Relaxed crystal structures

InSi6 (P-3m1), relaxed in r2SCAN:
{"group": "P-3m1", "cell": {"a": 3.798, "c": 11.495}, "sites": [["In", "1a", 0, 0, 0], ["Si", "2d", "1/3", "2/3", 0.1805], ["Si", "2d", "1/3", "2/3", 0.535], ["Si", "2d", "1/3", "2/3", 0.7415]]}

InSi6 (Cmcm), relaxed in r2SCAN:
{"group": "Cmcm", "cell": {"a": 3.946, "b": 10.787, "c": 12.723}, "sites": [["In", "4c", 0, 0.2911, 0.25], ["Si", "8f", 0, 0.2434, 0.5533], ["Si", "8f", 0, 0.5682, 0.343], ["Si", "8f", 0, 0.0291, 0.5913]]}

InSi6 (P-3m1), relaxed in r2SCAN:
{"group": "P-3m1", "cell": {"a": 3.846, "c": 128.11}, "sites": [["In", "1a", 0, 0, 0], ["In", "2d", "1/3", "2/3", 0.0168], ["In", "2d", "2/3", "1/3", 0.0336], ["In", "2c", 0, 0, 0.0508], ["In", "2d", "1/3", "2/3", 0.0678], ["In", "2c", 0, 0, 0.0838], ["Si", "2c", 0, 0, 0.1043], ["Si", "2d", "2/3", "1/3", 0.1104], ["Si", "2d", "2/3", "1/3", 0.1288], ["Si", "2d", "1/3", "2/3", 0.1349], ["Si", "2d", "1/3", "2/3", 0.1533], ["Si", "2c", 0, 0, 0.1595], ["Si", "2c", 0, 0, 0.1779], ["Si", "2d", "2/3", "1/3", 0.184], ["Si", "2d", "2/3", "1/3", 0.2024], ["Si", "2d", "1/3", "2/3", 0.2085], ["Si", "2d", "1/3", "2/3", 0.2269], ["Si", "2c", 0, 0, 0.2331], ["Si", "2c", 0, 0, 0.2515], ["Si", "2d", "2/3", "1/3", 0.2576], ["Si", "2d", "2/3", "1/3", 0.276], ["Si", "2d", "1/3", "2/3", 0.2822], ["Si", "2d", "1/3", "2/3", 0.3006], ["Si", "2c", 0, 0, 0.3067], ["Si", "2c", 0, 0, 0.3251], ["Si", "2d", "2/3", "1/3", 0.3313], ["Si", "2d", "2/3", "1/3", 0.3497], ["Si", "2d", "1/3", "2/3", 0.3558], ["Si", "2d", "1/3", "2/3", 0.3742], ["Si", "2c", 0, 0, 0.3803], ["Si", "2c", 0, 0, 0.3987], ["Si", "2d", "2/3", "1/3", 0.4049], ["Si", "2d", "2/3", "1/3", 0.4233], ["Si", "2d", "1/3", "2/3", 0.4294], ["Si", "2d", "1/3", "2/3", 0.4478], ["Si", "2c", 0, 0, 0.454], ["Si", "2c", 0, 0, 0.4724], ["Si", "2d", "2/3", "1/3", 0.4785], ["Si", "2d", "2/3", "1/3", 0.4969]]}

InSi6 (Cmmm), relaxed in r2SCAN:
{"group": "Cmmm", "cell": {"a": 3.851, "b": 218.914, "c": 3.858}, "sites": [["In", "2a", 0, 0, 0], ["In", "4j", 0.5, 0.0081, 0.5], ["In", "4i", 0, 0.0163, 0], ["In", "4j", 0.5, 0.0243, 0.5], ["In", "4i", 0, 0.0323, 0], ["In", "4j", 0.5, 0.0398, 0.5], ["Si", "4i", 0.5, 0.0482, 0], ["Si", "4i", 0, 0.0543, 0], ["Si", "4j", 0, 0.0605, 0.5], ["Si", "4j", 0.5, 0.0668, 0.5], ["Si", "4i", 0.5, 0.073, 0], ["Si", "4i", 0, 0.0792, 0], ["Si", "4j", 0, 0.0854, 0.5], ["Si", "4j", 0.5, 0.0916, 0.5], ["Si", "4i", 0.5, 0.0978, 0], ["Si", "4i", 0, 0.104, 0], ["Si", "4j", 0, 0.1102, 0.5], ["Si", "4j", 0.5, 0.1165, 0.5], ["Si", "4i", 0.5, 0.1227, 0], ["Si", "4i", 0, 0.1289, 0], ["Si", "4j", 0, 0.1351, 0.5], ["Si", "4j", 0.5, 0.1413, 0.5], ["Si", "4i", 0.5, 0.1475, 0], ["Si", "4i", 0, 0.1537, 0], ["Si", "4j", 0, 0.1599, 0.5], ["Si", "4j", 0.5, 0.1661, 0.5], ["Si", "4i", 0.5, 0.1724, 0], ["Si", "4i", 0, 0.1786, 0], ["Si", "4j", 0, 0.1848, 0.5], ["Si", "4j", 0.5, 0.191, 0.5], ["Si", "4i", 0.5, 0.1972, 0], ["Si", "4i", 0, 0.2034, 0], ["Si", "4j", 0, 0.2096, 0.5], ["Si", "4j", 0.5, 0.2158, 0.5], ["Si", "4i", 0.5, 0.222, 0], ["Si", "4i", 0, 0.2283, 0], ["Si", "4j", 0, 0.2345, 0.5], ["Si", "4j", 0.5, 0.2407, 0.5], ["Si", "4i", 0.5, 0.2469, 0]]}

InSi6 (R3), relaxed in r2SCAN:
{"group": "R3", "cell": {"a": 14.682, "c": 18.083}, "sites": [["In", "9b", 0.0042, 0.7479, 0.25], ["In", "9b", -0.0272, 0.206, 0.2421], ["In", "3a", 0, 0, 0.1798], ["Si", "9b", -0.0015, 0.2484, 0.7465], ["Si", "3a", 0, 0, 0.8116], ["Si", "3a", 0, 0, 0.3267], ["Si", "3a", 0, 0, 0.6821], ["Si", "9b", 0.1217, 0.2458, 0.0568], ["Si", "9b", 0.878, 0.7545, 0.9335], ["Si", "9b", 0.1224, 0.2443, 0.5596], ["Si", "9b", 0.8755, 0.7546, 0.4379], ["Si", "9b", 0.8517, 0.03, 0.1276], ["Si", "9b", 0.1424, 0.9805, 0.8538], ["Si", "9b", 0.9373, 0.1846, 0.0553], ["Si", "9b", 0.0637, 0.8323, 0.9343], ["Si", "9b", 0.8581, 0.8383, 0.6399], ["Si", "9b", 0.1378, 0.1639, 0.3656], ["Si", "9b", 0.937, 0.7698, 0.56], ["Si", "9b", 0.0625, 0.2454, 0.4377]]}

InSi6 (P-3m1), relaxed in r2SCAN:
{"group": "P-3m1", "cell": {"a": 3.846, "c": 116.338}, "sites": [["In", "2d", "1/3", "2/3", 0.0094], ["In", "2c", 0, 0, 0.0278], ["In", "2d", "2/3", "1/3", 0.0463], ["In", "2d", "1/3", "2/3", 0.0648], ["In", "2c", 0, 0, 0.0823], ["Si", "2c", 0, 0, 0.1048], ["Si", "2d", "2/3", "1/3", 0.1115], ["Si", "2d", "2/3", "1/3", 0.1318], ["Si", "2d", "1/3", "2/3", 0.1385], ["Si", "2d", "1/3", "2/3", 0.1588], ["Si", "2c", 0, 0, 0.1655], ["Si", "2c", 0, 0, 0.1858], ["Si", "2d", "2/3", "1/3", 0.1926], ["Si", "2d", "2/3", "1/3", 0.2128], ["Si", "2d", "1/3", "2/3", 0.2196], ["Si", "2d", "1/3", "2/3", 0.2399], ["Si", "2c", 0, 0, 0.2466], ["Si", "2c", 0, 0, 0.2669], ["Si", "2d", "2/3", "1/3", 0.2736], ["Si", "2d", "2/3", "1/3", 0.2939], ["Si", "2d", "1/3", "2/3", 0.3007], ["Si", "2d", "1/3", "2/3", 0.3209], ["Si", "2c", 0, 0, 0.3277], ["Si", "2c", 0, 0, 0.348], ["Si", "2d", "2/3", "1/3", 0.3547], ["Si", "2d", "2/3", "1/3", 0.375], ["Si", "2d", "1/3", "2/3", 0.3818], ["Si", "2d", "1/3", "2/3", 0.402], ["Si", "2c", 0, 0, 0.4088], ["Si", "2c", 0, 0, 0.429], ["Si", "2d", "2/3", "1/3", 0.4358], ["Si", "2d", "2/3", "1/3", 0.4561], ["Si", "2d", "1/3", "2/3", 0.4628], ["Si", "2d", "1/3", "2/3", 0.4831], ["Si", "2c", 0, 0, 0.4899]]}

InSi6 (P-3m1), relaxed in r2SCAN:
{"group": "P-3m1", "cell": {"a": 3.843, "c": 70.133}, "sites": [["In", "2c", 0, 0, 0.0462], ["In", "2d", "1/3", "2/3", 0.0153], ["In", "2d", "1/3", "2/3", 0.9244], ["Si", "2c", 0, 0, 0.1241], ["Si", "2c", 0, 0, 0.1577], ["Si", "2c", 0, 0, 0.2141], ["Si", "2c", 0, 0, 0.2477], ["Si", "2c", 0, 0, 0.3486], ["Si", "2c", 0, 0, 0.3822], ["Si", "2c", 0, 0, 0.4832], ["Si", "2d", "1/3", "2/3", 0.169], ["Si", "2d", "1/3", "2/3", 0.2028], ["Si", "2d", "1/3", "2/3", 0.3038], ["Si", "2d", "1/3", "2/3", 0.3374], ["Si", "2d", "1/3", "2/3", 0.4383], ["Si", "2d", "1/3", "2/3", 0.472], ["Si", "2d", "1/3", "2/3", 0.5729], ["Si", "2d", "1/3", "2/3", 0.6065], ["Si", "2d", "1/3", "2/3", 0.7075], ["Si", "2d", "1/3", "2/3", 0.7411], ["Si", "2d", "1/3", "2/3", 0.887]]}
